Relaxed crystal structures

Zr2TcIn (P4/mmm), relaxed in r2SCAN:
{"group": "P4/mmm", "cell": {"a": 3.36, "c": 7.068}, "sites": [["Zr", "2g", 0, 0, 0.2194], ["Tc", "1c", 0.5, 0.5, 0], ["In", "1d", 0.5, 0.5, 0.5]]}

HfZr2Bi3 (Cmcm), relaxed in r2SCAN:
{"group": "Cmcm", "cell": {"a": 3.87, "b": 10.811, "c": 14.391}, "sites": [["Hf", "4c", 0, 0.1082, 0.25], ["Zr", "8f", 0, 0.4285, 0.1094], ["Bi", "4c", 0, 0.8221, 0.25], ["Bi", "8f", 0, 0.1411, 0.0508]]}

Zr2RhAl3 (R-3m), relaxed in r2SCAN:
{"group": "R-3m", "cell": {"a": 5.319, "c": 12.54}, "sites": [["Zr", "6c", 0, 0, 0.3758], ["Rh", "3a", 0, 0, 0], ["Al", "9d", 0.5, 0, 0.5]]}
